Relaxed structures from a DFT study of one NO molecule in hydrogenated amorphous carbon (a-C:H) with 36% H (modelled as C96H54)

They can include metastable forms, forms that only their symmetry keeps from distorting, and reference structures, such as a clean host or a free molecule. Many lattices were held, and may come from another functional. Learned potentials proposed many of the starting structures, and made any amorphous part.

A cell of the film with one added NO (96 C, 54 H, 1 N and 1 O atoms, net moment 1 μB), relaxed in r2SCAN+rVV10:
152
Lattice="10.3163 0.1272 0.0438 0.1271 10.4999 -0.0639 0.0438 -0.0637 10.2282" pbc="T T T"
C 4.465 6.598 0.027
C 3.781 0.326 0.092
C 6.374 8.514 0.086
C 8.236 10.039 0.132
C 9.702 10.383 0.235
C 5.034 4.101 0.25
H 9.64 0.958 0.444
H 6.405 1.628 0.543
H 3.891 7.402 0.493
C 0.98 8.387 0.745
H 8.826 2.927 0.912
C 2.279 9.187 0.855
C 4.746 0.367 1.031
H 3.824 2.569 0.963
C 4.483 5.417 0.976
C 8.822 6.755 1.047
C 7.8 5.58 1.217
C 5.62 1.603 1.297
C 4.81 2.926 1.274
C 2.984 5.208 1.306
C 10.184 6.309 1.416
C 6.549 6.439 1.434
C 0.976 6.957 1.398
H 0.273 1.73 1.515
C 10.228 9.572 1.459
H 7.249 3.024 1.649
C 6.496 9.005 1.558
C 7.788 9.94 1.592
H 0.285 4.082 1.698
C 5.154 9.67 1.807
C 8.312 3.09 1.865
C 5.349 5.836 2.079
C 2.184 6.378 2.082
C 10.039 5.034 2.204
C 8.443 7.66 2.199
C 8.923 9.065 2.16
C 2.737 9.534 2.206
H 2.334 3.275 2.325
C 8.484 4.583 2.3
H 2.889 7.185 2.27
C 6.93 7.689 2.258
H 4.85 6.729 2.44
C 10.247 1.491 2.532
C 3.051 4.098 2.451
C 4.131 9.141 2.491
C 7.589 0.683 2.628
C 6.254 1.35 2.627
C 0.471 10.38 2.607
C 4.463 3.535 2.652
C 8.708 1.87 2.784
H 8.819 7.191 3.109
C 1.877 10.108 3.05
H 0.506 1.943 3.21
C 5.272 4.826 3.235
H 4.314 8.307 3.164
H 8.988 9.299 3.217
H 6.568 7.613 3.294
C 0.345 5.215 3.529
C 1.758 5.814 3.487
H 7.676 0.177 3.593
H 10.238 10.22 3.556
C 5.59 1.625 3.768
C 4.431 2.515 3.764
C 7.991 4.698 3.791
C 2.833 4.806 3.808
H 4.048 6.541 3.852
H 10.041 6.149 3.974
C 4.191 5.5 4.144
H 8.181 5.725 4.081
H 6.41 3.373 4.235
C 6.469 4.45 4.195
H 1.773 6.647 4.194
C 8.66 2.243 4.313
C 0.121 4.023 4.38
C 2.296 10.293 4.492
H 3.215 0.11 4.559
C 8.968 3.765 4.616
H 9.492 1.669 4.75
C 3.554 2.646 4.78
C 1.12 3.344 4.949
C 2.55 3.766 4.885
H 6.326 0.105 5.034
H 1.581 0.589 5.031
C 6.209 1.188 5.073
H 4.18 8.417 5.203
H 8.887 8.723 5.201
C 7.492 1.946 5.294
C 2.164 9.03 5.292
H 9.127 6.562 5.405
C 4.751 5.531 5.537
H 7.28 9.4 5.515
H 3.591 1.968 5.63
H 0.907 2.46 5.551
C 5.959 4.926 5.621
C 3.185 8.196 5.596
H 1.169 8.787 5.673
H 5.553 1.402 5.923
H 2.759 4.241 5.863
C 8.265 6.41 6.045
C 8.094 8.821 5.951
C 8.702 3.822 6.128
C 7.655 2.743 6.35
C 7.599 7.49 6.42
H 1.048 5.478 6.484
H 9.627 3.557 6.65
C 3.1 7.114 6.563
C 4.008 6.082 6.67
C 8.149 5.129 6.773
C 6.624 4.731 6.998
H 8.617 10.529 7.249
C 0.927 6.23 7.26
H 5.711 8.005 7.332
C 8.555 9.434 7.268
C 6.807 3.272 7.39
C 1.925 7.175 7.472
H 9.541 9.037 7.519
C 6.719 7.705 7.649
H 4.015 4.29 7.805
N 1.593 1.871 7.921
C 4.278 5.352 7.974
H 2.459 10.067 8.002
C 8.916 5.47 8.068
C 10.085 6.424 8.064
H 3.767 8.942 8.216
C 7.465 8.951 8.246
C 5.874 5.299 8.26
H 6.738 9.774 8.298
H 9.325 4.526 8.458
C 1.815 8.105 8.528
C 2.792 9.226 8.644
O 0.753 2.109 8.7
C 6.648 3.04 8.696
C 6.594 6.553 8.719
H 6.961 2.101 9.143
C 7.971 6.059 9.12
C 10.006 7.317 9.133
C 3.607 5.79 9.264
C 6.284 4.269 9.508
H 1.957 4.407 9.545
C 0.792 7.959 9.48
H 10.308 10.113 9.55
H 3.73 1.106 9.625
H 4.338 3.767 9.734
C 7.823 8.64 9.694
C 8.689 7.261 9.843
H 5.74 9.113 9.774
H 7.617 0.257 9.87
H 8.42 4.127 9.931
C 2.678 5.088 9.994
C 2.991 9.68 10.044
C 7.659 4.889 10.07
C 5.99 6.994 10.151

A cell of the film with one added NO (96 C, 54 H, 1 N and 1 O atoms, net moment 1 μB), relaxed in r2SCAN+rVV10:
152
Lattice="10.3163 0.1272 0.0438 0.1271 10.4999 -0.0639 0.0438 -0.0637 10.2282" pbc="T T T"
C 4.473 6.596 0.024
C 3.788 0.324 0.089
C 6.382 8.511 0.083
C 8.244 10.037 0.128
C 5.043 4.099 0.248
C 9.711 10.379 0.232
H 9.646 0.955 0.449
H 6.413 1.627 0.54
H 3.899 7.4 0.49
C 0.989 8.383 0.742
H 8.829 2.923 0.908
C 2.289 9.183 0.851
C 4.754 0.365 1.027
H 3.832 2.567 0.96
C 4.491 5.414 0.973
C 8.831 6.752 1.043
C 7.808 5.578 1.212
C 5.628 1.601 1.294
C 4.818 2.923 1.271
C 2.992 5.206 1.303
C 10.192 6.306 1.412
C 6.557 6.436 1.431
C 0.984 6.954 1.394
H 0.282 1.73 1.516
C 10.237 9.568 1.456
C 6.505 9.002 1.555
C 7.797 9.938 1.589
H 7.254 3.022 1.651
H 0.292 4.078 1.691
C 5.162 9.668 1.803
C 8.319 3.087 1.862
C 5.357 5.834 2.076
C 2.192 6.375 2.078
C 10.047 5.029 2.199
C 8.451 7.658 2.195
C 8.931 9.063 2.157
C 2.746 9.532 2.203
H 2.342 3.272 2.322
C 8.492 4.581 2.296
H 2.896 7.183 2.266
C 6.938 7.686 2.254
C 3.059 4.095 2.448
H 4.859 6.727 2.437
C 10.255 1.488 2.531
C 4.139 9.138 2.488
C 7.597 0.68 2.626
C 6.262 1.348 2.625
C 4.47 3.533 2.649
C 0.479 10.377 2.604
C 8.716 1.868 2.782
C 1.886 10.106 3.046
H 8.827 7.188 3.105
H 0.514 1.939 3.21
C 5.279 4.824 3.232
H 4.323 8.305 3.161
H 8.996 9.297 3.214
H 6.577 7.61 3.291
C 0.353 5.21 3.523
C 1.765 5.811 3.483
H 7.684 0.173 3.591
H 10.246 10.216 3.553
C 5.598 1.623 3.766
C 4.439 2.513 3.762
C 7.999 4.697 3.786
C 2.841 4.804 3.805
H 4.056 6.539 3.849
H 10.049 6.145 3.968
C 4.199 5.498 4.141
H 8.188 5.724 4.077
H 6.418 3.371 4.231
C 6.477 4.447 4.191
H 1.779 6.644 4.191
C 8.668 2.241 4.31
C 0.129 4.02 4.377
C 2.303 10.29 4.489
H 3.222 0.108 4.558
C 8.975 3.763 4.612
H 9.501 1.67 4.75
C 3.561 2.645 4.777
C 2.557 3.765 4.883
H 6.333 0.103 5.032
H 1.586 0.585 5.026
C 1.126 3.345 4.953
C 6.217 1.186 5.071
H 4.188 8.415 5.201
H 8.888 8.721 5.195
C 7.5 1.943 5.291
C 2.172 9.025 5.287
H 9.132 6.56 5.401
C 4.758 5.529 5.533
H 7.282 9.396 5.512
H 3.599 1.966 5.627
H 0.914 2.471 5.569
C 5.966 4.923 5.617
C 3.193 8.193 5.593
H 1.176 8.781 5.666
H 5.562 1.401 5.92
H 2.768 4.241 5.86
C 8.097 8.818 5.947
C 8.271 6.408 6.041
C 8.707 3.822 6.123
C 7.663 2.741 6.347
C 7.603 7.488 6.417
H 1.054 5.475 6.479
H 9.633 3.56 6.643
C 3.107 7.111 6.559
C 4.015 6.079 6.667
C 8.154 5.127 6.768
C 6.63 4.728 6.995
H 8.62 10.528 7.243
C 0.934 6.227 7.255
H 5.716 8.002 7.33
C 8.56 9.433 7.263
C 6.814 3.27 7.387
C 1.932 7.172 7.468
H 9.547 9.036 7.513
C 6.725 7.703 7.647
H 4.023 4.288 7.803
C 4.285 5.349 7.971
H 2.486 10.055 7.991
C 8.922 5.473 8.062
C 10.092 6.422 8.059
O 1.068 2.006 8.243
H 3.784 8.918 8.228
C 7.471 8.95 8.242
C 5.881 5.297 8.257
H 6.744 9.772 8.296
H 9.331 4.525 8.45
C 1.824 8.101 8.524
C 2.807 9.219 8.639
C 6.657 3.038 8.693
C 6.6 6.551 8.716
N 0.121 2.345 8.841
H 6.976 2.101 9.141
C 7.979 6.058 9.116
C 10.015 7.315 9.129
C 3.614 5.788 9.261
C 6.293 4.267 9.504
H 1.967 4.402 9.542
C 0.802 7.957 9.476
H 10.319 10.112 9.547
H 3.731 1.107 9.627
H 4.347 3.765 9.731
C 7.831 8.638 9.69
C 8.698 7.259 9.839
H 5.748 9.111 9.771
H 7.627 0.256 9.866
H 8.43 4.125 9.927
C 2.686 5.085 9.991
C 2.999 9.677 10.04
C 7.669 4.886 10.065
C 5.998 6.991 10.148

A cell of the film with one added NO (96 C, 54 H, 1 N and 1 O atoms, net moment 1 μB), relaxed in r2SCAN+rVV10:
152
Lattice="10.3163 0.1272 0.0438 0.1271 10.4999 -0.0639 0.0438 -0.0637 10.2282" pbc="T T T"
C 4.465 6.598 0.015
C 6.375 8.517 0.08
C 8.242 10.034 0.132
C 3.714 0.35 0.169
C 5.041 4.101 0.236
C 9.71 10.376 0.239
H 9.649 0.952 0.448
H 6.381 1.599 0.515
H 3.888 7.401 0.479
C 0.97 8.372 0.76
H 8.845 2.927 0.907
C 2.266 9.164 0.881
H 3.828 2.583 0.956
C 4.485 5.416 0.963
C 8.822 6.749 1.046
C 4.725 0.364 1.055
C 7.799 5.577 1.211
C 5.613 1.597 1.287
C 4.818 2.93 1.261
C 2.985 5.205 1.294
C 10.181 6.298 1.413
C 6.549 6.439 1.426
C 0.971 6.946 1.4
H 0.289 1.715 1.517
C 10.227 9.564 1.469
H 7.26 3.01 1.627
C 6.497 9.002 1.555
C 7.791 9.937 1.59
H 0.285 4.072 1.694
C 5.155 9.659 1.808
C 8.321 3.085 1.855
C 5.348 5.839 2.068
C 2.185 6.372 2.072
C 10.04 5.024 2.198
C 8.442 7.655 2.197
C 8.92 9.061 2.163
C 2.734 9.508 2.231
H 2.345 3.272 2.316
C 8.485 4.578 2.294
H 2.889 7.18 2.255
C 6.93 7.686 2.252
C 3.058 4.099 2.438
H 4.846 6.732 2.425
C 10.257 1.483 2.534
C 4.135 9.128 2.502
C 7.595 0.682 2.62
C 6.263 1.353 2.608
C 4.472 3.543 2.637
C 0.471 10.37 2.617
C 8.717 1.868 2.778
H 8.816 7.185 3.108
C 1.876 10.093 3.069
H 0.515 1.938 3.211
C 5.277 4.831 3.224
H 4.33 8.3 3.178
H 8.98 9.294 3.221
H 6.566 7.608 3.287
C 0.35 5.211 3.52
C 1.762 5.811 3.477
H 7.672 0.181 3.588
H 10.23 10.217 3.564
C 5.599 1.633 3.745
C 4.439 2.519 3.738
C 7.996 4.697 3.783
C 2.839 4.806 3.796
H 4.05 6.544 3.844
H 10.046 6.145 3.964
C 4.195 5.503 4.135
H 8.187 5.725 4.071
H 6.41 3.377 4.226
C 6.473 4.454 4.187
H 1.777 6.646 4.183
C 8.671 2.247 4.305
C 0.128 4.023 4.375
C 2.293 10.295 4.508
H 3.212 0.11 4.574
C 8.976 3.767 4.609
H 9.502 1.673 4.745
C 3.549 2.638 4.741
C 1.126 3.349 4.948
C 2.557 3.763 4.867
H 1.577 0.595 5.037
H 6.303 0.125 5.056
C 6.217 1.213 5.051
H 4.18 8.431 5.217
H 8.882 8.734 5.191
C 7.503 1.954 5.28
C 2.164 9.037 5.315
H 9.13 6.571 5.395
C 4.753 5.535 5.529
H 7.28 9.416 5.526
H 3.561 1.936 5.563
H 0.916 2.478 5.571
C 5.962 4.93 5.612
C 3.188 8.206 5.614
H 1.17 8.791 5.697
H 2.781 4.227 5.848
H 5.562 1.476 5.879
C 8.096 8.829 5.948
C 8.269 6.417 6.036
C 8.71 3.828 6.12
C 7.664 2.748 6.34
C 7.6 7.496 6.412
H 1.062 5.483 6.489
H 9.635 3.565 6.645
C 3.107 7.12 6.575
C 4.012 6.083 6.667
C 8.154 5.135 6.763
C 6.63 4.735 6.988
C 0.936 6.232 7.268
H 5.717 8.02 7.333
C 8.571 9.428 7.267
H 8.638 10.523 7.255
C 6.815 3.277 7.378
C 1.934 7.176 7.489
H 9.556 9.022 7.508
N 4.675 0.644 7.634
O 3.709 1.308 7.571
C 6.724 7.71 7.645
H 4.024 4.285 7.794
C 4.284 5.347 7.965
C 8.918 5.471 8.061
C 10.089 6.422 8.065
H 2.333 10.087 8.059
C 7.479 8.948 8.245
H 3.714 9.045 8.201
C 5.879 5.301 8.251
H 6.76 9.772 8.296
H 9.321 4.525 8.449
C 1.814 8.099 8.551
C 6.659 3.044 8.685
C 6.596 6.555 8.712
C 2.738 9.26 8.67
H 6.969 2.104 9.132
C 7.972 6.06 9.115
C 10.006 7.309 9.137
C 3.609 5.783 9.253
C 6.29 4.271 9.497
H 1.97 4.388 9.529
C 0.789 7.946 9.495
H 10.32 10.101 9.558
H 4.347 3.764 9.719
C 7.829 8.636 9.693
H 3.585 1.183 9.803
C 8.689 7.257 9.843
H 5.745 9.122 9.768
H 7.626 0.252 9.868
H 8.424 4.128 9.926
C 2.682 5.079 9.982
C 7.661 4.89 10.063
C 5.99 6.996 10.141
C 2.953 9.688 10.079

A cell of the film with one added NO (96 C, 54 H, 1 N and 1 O atoms, net moment 1 μB), relaxed in r2SCAN+rVV10:
152
Lattice="10.3163 0.1272 0.0438 0.1271 10.4999 -0.0639 0.0438 -0.0637 10.2282" pbc="T T T"
C 4.457 6.597 0.015
C 6.366 8.515 0.079
C 8.235 10.031 0.128
C 3.704 0.339 0.171
C 5.034 4.101 0.237
C 9.702 10.373 0.236
H 9.641 0.949 0.446
H 6.367 1.598 0.504
H 3.881 7.4 0.48
C 0.963 8.367 0.756
H 3.818 2.581 0.947
H 8.845 2.926 0.904
C 2.259 9.155 0.88
C 4.478 5.415 0.963
C 8.815 6.748 1.044
C 4.714 0.362 1.055
C 7.792 5.576 1.21
C 5.602 1.596 1.281
C 4.808 2.927 1.257
C 2.978 5.201 1.293
C 10.173 6.295 1.41
C 6.541 6.437 1.425
C 0.963 6.942 1.396
H 0.285 1.712 1.514
C 10.219 9.56 1.466
H 7.256 3.005 1.618
C 6.489 9 1.554
C 7.783 9.935 1.586
H 0.278 4.068 1.693
C 5.146 9.658 1.809
C 8.316 3.083 1.85
C 5.341 5.836 2.068
C 2.176 6.369 2.071
C 10.032 5.021 2.196
C 8.435 7.654 2.195
C 8.912 9.059 2.16
C 2.725 9.504 2.229
H 2.334 3.269 2.313
C 8.477 4.575 2.291
H 2.88 7.177 2.254
C 6.923 7.684 2.25
C 3.048 4.094 2.438
H 4.84 6.728 2.427
C 10.251 1.48 2.53
C 4.127 9.123 2.502
C 7.589 0.683 2.613
C 6.258 1.355 2.599
C 4.461 3.536 2.635
C 0.464 10.367 2.614
C 8.712 1.865 2.773
H 8.81 7.184 3.105
C 1.868 10.091 3.066
H 0.51 1.934 3.208
C 5.267 4.825 3.223
H 4.321 8.291 3.172
H 8.971 9.293 3.218
H 6.559 7.607 3.285
C 0.342 5.208 3.518
C 1.754 5.807 3.476
H 7.662 0.181 3.582
H 10.222 10.215 3.561
C 5.595 1.631 3.737
C 4.429 2.511 3.737
C 7.987 4.693 3.78
C 2.83 4.8 3.797
H 4.04 6.538 3.842
H 10.038 6.142 3.963
C 4.186 5.498 4.134
H 8.178 5.721 4.067
H 6.402 3.371 4.222
C 6.464 4.447 4.184
H 1.769 6.641 4.183
C 8.664 2.244 4.301
C 0.121 4.02 4.372
C 2.284 10.292 4.505
H 3.202 0.11 4.571
C 8.969 3.764 4.605
H 9.494 1.67 4.741
C 3.545 2.631 4.746
C 1.118 3.344 4.947
C 2.55 3.756 4.869
H 6.299 0.123 5.047
H 1.565 0.591 5.034
C 6.208 1.21 5.043
H 4.171 8.427 5.209
H 8.871 8.73 5.187
C 7.495 1.952 5.274
C 2.156 9.033 5.31
H 9.117 6.567 5.391
C 4.744 5.531 5.527
H 7.271 9.413 5.522
H 3.576 1.942 5.585
H 0.904 2.473 5.568
C 5.953 4.924 5.609
C 3.179 8.202 5.607
H 1.163 8.787 5.694
H 2.772 4.221 5.849
H 5.544 1.475 5.855
C 8.086 8.826 5.944
C 8.257 6.415 6.032
C 8.704 3.826 6.117
C 7.66 2.743 6.337
C 7.589 7.493 6.409
H 1.051 5.484 6.481
H 9.629 3.565 6.641
C 3.098 7.117 6.569
C 4.005 6.082 6.664
C 8.146 5.133 6.761
C 6.619 4.732 6.986
C 0.925 6.233 7.259
H 5.708 8.017 7.332
C 8.562 9.425 7.264
H 8.631 10.519 7.251
C 6.816 3.278 7.374
C 1.925 7.175 7.482
H 9.547 9.018 7.505
C 6.715 7.707 7.643
O 4.788 0.661 7.735
H 4.012 4.29 7.792
N 4.543 1.807 7.859
C 4.275 5.347 7.964
H 2.433 10.067 8.033
C 8.91 5.471 8.058
C 10.08 6.423 8.059
C 5.87 5.299 8.25
C 7.471 8.946 8.242
H 3.754 8.958 8.254
H 6.75 9.769 8.294
H 9.315 4.525 8.446
C 1.809 8.099 8.543
C 6.659 3.046 8.69
C 6.589 6.554 8.71
C 2.773 9.231 8.671
H 6.994 2.116 9.142
C 7.965 6.059 9.112
C 10 7.309 9.132
C 3.601 5.784 9.253
C 6.284 4.271 9.497
H 1.958 4.391 9.528
C 0.784 7.948 9.487
H 10.314 10.1 9.556
H 4.342 3.767 9.719
C 7.82 8.634 9.691
H 3.573 1.162 9.79
C 8.683 7.255 9.839
H 5.736 9.121 9.767
H 7.619 0.25 9.864
H 8.421 4.13 9.924
C 2.674 5.078 9.982
C 7.656 4.89 10.06
C 5.982 6.994 10.14
C 2.953 9.672 10.08

A cell of the film with one added NO (96 C, 54 H, 1 N and 1 O atoms, net moment 1 μB), relaxed in r2SCAN+rVV10:
152
Lattice="10.3163 0.1272 0.0438 0.1271 10.4999 -0.0639 0.0438 -0.0637 10.2282" pbc="T T T"
C 4.457 6.629 0.023
C 3.765 0.33 0.073
C 6.405 8.522 0.062
C 8.268 10.017 0.132
C 5.011 4.133 0.239
C 9.724 10.382 0.239
H 9.649 0.959 0.447
H 6.393 1.634 0.498
H 3.891 7.436 0.492
C 0.98 8.38 0.76
H 3.815 2.584 0.941
H 8.853 2.939 0.912
C 2.28 9.183 0.854
C 4.74 0.376 1
C 4.467 5.445 0.972
C 8.821 6.741 1.073
C 4.801 2.944 1.25
C 7.789 5.582 1.228
C 5.614 1.616 1.26
C 2.971 5.233 1.306
C 10.18 6.305 1.444
C 6.541 6.454 1.435
C 0.966 6.961 1.424
H 0.282 1.735 1.532
C 6.505 9.019 1.534
C 10.237 9.572 1.469
H 7.26 3.017 1.616
C 7.803 9.94 1.584
H 0.28 4.076 1.716
C 5.16 9.683 1.777
C 8.318 3.092 1.856
C 5.336 5.859 2.075
C 2.174 6.389 2.099
C 10.033 5.028 2.22
C 6.923 7.707 2.249
C 8.436 7.665 2.208
C 8.927 9.069 2.168
C 2.747 9.542 2.2
H 2.325 3.287 2.303
C 8.474 4.581 2.303
H 2.875 7.199 2.291
C 3.04 4.11 2.438
H 4.841 6.753 2.439
C 10.246 1.492 2.543
C 4.144 9.156 2.476
C 7.587 0.693 2.606
C 6.25 1.363 2.588
C 4.452 3.55 2.631
C 0.478 10.38 2.612
C 8.704 1.876 2.779
C 1.889 10.12 3.045
H 8.798 7.2 3.126
H 0.498 1.94 3.23
C 5.257 4.845 3.224
H 4.336 8.329 3.155
H 8.99 9.31 3.224
H 6.55 7.645 3.282
C 0.337 5.214 3.542
C 1.747 5.814 3.497
H 7.657 0.189 3.574
H 10.253 10.215 3.566
C 5.576 1.632 3.724
C 4.42 2.523 3.734
C 7.978 4.704 3.784
C 2.821 4.806 3.804
H 4.018 6.549 3.838
H 10.031 6.149 3.983
C 4.171 5.511 4.134
H 8.174 5.731 4.066
H 6.377 3.4 4.232
C 6.45 4.474 4.185
H 1.766 6.64 4.212
C 8.636 2.258 4.305
C 0.111 4.026 4.394
C 2.306 10.312 4.484
H 3.229 0.11 4.554
C 8.955 3.774 4.613
H 9.45 1.669 4.762
C 3.548 2.646 4.756
C 2.544 3.764 4.879
H 6.343 0.115 4.975
H 1.6 0.621 5.01
C 6.19 1.195 5.024
C 1.11 3.347 4.963
H 8.792 8.725 5.11
H 4.16 8.427 5.196
C 7.439 1.996 5.252
C 2.151 9.055 5.288
H 9.111 6.576 5.389
C 4.728 5.554 5.526
H 3.593 1.959 5.599
H 0.899 2.474 5.582
C 5.94 4.959 5.611
C 3.164 8.213 5.59
H 1.154 8.824 5.669
H 7.337 9.547 5.736
H 5.515 1.38 5.861
H 2.767 4.236 5.855
C 8.245 6.415 6.021
C 8.106 8.808 5.957
C 8.661 3.839 6.114
C 7.578 2.809 6.298
C 7.535 7.478 6.359
H 1.05 5.468 6.482
C 3.076 7.133 6.555
H 9.562 3.527 6.658
C 3.989 6.106 6.661
C 8.134 5.149 6.765
C 6.597 4.773 6.992
C 0.928 6.205 7.271
C 8.779 9.131 7.281
C 6.763 3.323 7.38
H 5.751 8.1 7.425
H 9.648 8.491 7.401
H 9.14 10.156 7.392
C 1.907 7.176 7.471
C 6.744 7.685 7.655
O 7.768 1.009 7.824
H 4.006 4.325 7.81
N 6.654 0.598 7.881
C 4.262 5.39 7.971
H 2.392 10.082 8.012
C 8.901 5.451 8.07
C 10.1 6.366 8.098
C 7.657 8.79 8.245
H 3.725 8.976 8.186
H 6.962 9.67 8.201
C 5.852 5.339 8.258
H 9.267 4.485 8.444
C 1.796 8.103 8.53
C 2.754 9.242 8.634
C 6.621 3.126 8.703
C 6.595 6.561 8.719
C 7.969 6.049 9.13
H 6.927 2.25 9.236
C 10.034 7.249 9.175
C 3.59 5.827 9.262
C 6.25 4.328 9.499
H 1.941 4.443 9.539
C 0.798 7.931 9.499
H 3.707 1.108 9.606
H 10.343 10.113 9.562
H 4.311 3.804 9.726
C 7.885 8.592 9.714
H 5.817 9.145 9.719
H 7.628 0.212 9.878
H 8.374 4.115 9.941
C 8.714 7.219 9.874
C 2.662 5.124 9.993
C 2.975 9.682 10.036
C 7.635 4.899 10.079
C 5.988 7.013 10.141

A cell of the film with one added NO (96 C, 54 H, 1 N and 1 O atoms, net moment 1 μB), relaxed in r2SCAN+rVV10:
152
Lattice="10.3738 -0.4074 0.0227 -0.4017 10.5563 0.1752 0.0237 0.1785 10.1646" pbc="T T T"
C 5.765 2.324 0.232
C 5.965 4.819 0.248
C 5.161 7.212 0.196
C 3.761 9.312 0.33
H 1.306 9.432 0.333
C 4.974 3.685 0.38
C 4.975 1.036 0.647
C 3.401 1.388 0.57
H 9.665 5.992 0.696
C 6.179 6.201 0.838
C 0.759 2.2 0.862
H 10.133 2.23 0.936
H 6.657 2.41 0.857
H 7.217 8.913 0.871
H 2.103 6.365 0.979
C 8.723 6.43 1.03
H 2.845 0.594 1.081
C 3.171 6.249 1.131
H 3.049 9.674 1.066
C 4.567 8.319 1.159
C 3.069 2.636 1.274
H 1.257 7.899 1.302
H 0.701 1.245 1.413
C 1.822 3.059 1.465
C 4.09 3.646 1.561
H 1.089 5.077 1.943
C 6.929 8.929 1.925
C 5.405 0.305 1.995
C 3.309 4.909 1.99
H 7.4 1.145 2.112
C 3.713 7.389 2.09
C 5.444 9.285 2.071
C 8.59 7.002 2.238
H -0.337 9.507 2.221
C 1.852 4.355 2.253
C 1.428 8.311 2.282
H 4.734 3.318 2.384
C 6.162 6.434 2.378
H 7.586 9.66 2.404
C 7.222 7.566 2.632
H 4.519 0.286 2.651
C 6.541 0.959 2.77
H 6.569 5.54 2.876
C 2.604 8.085 2.887
C 0.198 8.858 2.927
H 9.475 4.535 2.976
C 4.702 6.679 3.066
C 9.747 7.18 3.144
H 5.214 9.005 3.102
C 3.974 5.291 3.341
H 8.34 2.895 3.418
H 6.9 0.19 3.469
H 4.831 4.64 3.541
H 1.187 0.125 3.731
C 6.376 2.136 3.681
H 7.248 7.786 3.708
C 1.805 4.131 3.771
H 2.107 3.078 3.922
C -0.102 6.639 3.904
C 7.423 2.905 3.997
C 9.806 4.834 3.977
C 0.526 9.643 4.186
H -0.023 3.257 4.294
C 2.714 8.422 4.322
H 4.504 3.008 4.362
C 2.942 4.905 4.41
C 4.864 7.317 4.409
C 0.453 4.233 4.488
H 0.777 6.878 4.501
H 8.919 4.769 4.602
C 5.281 2.313 4.693
H 10.012 9.315 4.846
H 4.753 1.376 4.893
H 5.776 7.08 4.958
C 1.693 9.094 4.954
C 3.88 7.975 5.057
C 7.362 3.457 5.399
H 9.03 2.134 5.501
H 7.335 4.551 5.48
H 5.553 10.334 5.592
C 3.08 4.681 5.745
H 5.039 5.475 5.784
H 8.718 6.675 5.807
C 6.055 2.842 5.934
C 0.627 4.226 5.985
C 6.69 0.243 6.063
H 3.67 10.406 6.101
C 8.549 2.822 6.206
H 7.728 9.212 6.202
C 1.809 9.481 6.344
H 3.784 2.044 6.55
C 1.903 4.182 6.539
C 4.379 4.957 6.484
C 4.022 8.35 6.518
H 9.651 0.682 6.594
C 7.437 10.197 6.563
C 6.497 1.565 6.75
H 5.089 8.587 6.665
C 9.709 3.712 6.826
C 8.476 6.231 6.768
H -0.243 9.543 6.84
C 3.246 9.647 6.774
C 5.168 3.664 6.951
C 8.752 0.502 7.209
C 0.77 9.763 7.164
H 2.462 1.184 7.306
C 7.922 1.852 7.279
C 9.037 4.997 7.308
C 4.301 2.487 7.397
C 4.069 5.902 7.633
C 3.73 7.317 7.594
H 7.063 7.675 7.603
C 7.614 6.743 7.68
C 5.464 1.583 7.932
C 2.074 3.601 7.895
H 9.792 1.947 7.982
O 0.995 6.368 7.99
C 2.641 0.636 8.23
C 9.98 2.988 8.169
C 3.359 10.15 8.191
C 5.706 3.891 8.388
C 9.289 -0.098 8.534
C 4.996 0.296 8.512
C 3.347 2.985 8.497
C 0.977 3.216 8.6
C 8.595 4.829 8.572
H 8.955 9.37 8.559
C 1.015 10.326 8.553
C 7.725 2.364 8.719
C 6.221 2.546 8.915
C 4.014 5.476 8.922
C 7.587 5.883 8.922
C 3.402 7.701 8.857
N 1.096 5.853 9.042
C 0.352 0.639 9.095
C 8.802 3.447 9.082
C 6.423 4.978 9.134
C 4.338 4.038 9.172
H 8.536 -0.008 9.323
C 2.733 1.749 9.315
C 3.007 9.053 9.252
H 7.985 1.544 9.391
H 0.894 8.307 9.398
C 1.168 2.048 9.537
H 5.659 7.853 9.49
C 1.478 9.224 9.495
C 5.002 0.104 9.834
C 3.857 6.644 9.885
H 7.552 7.742 9.946
H 0.239 0.189 10.087
H 9.014 3.422 10.153
C 7.59 6.698 10.268
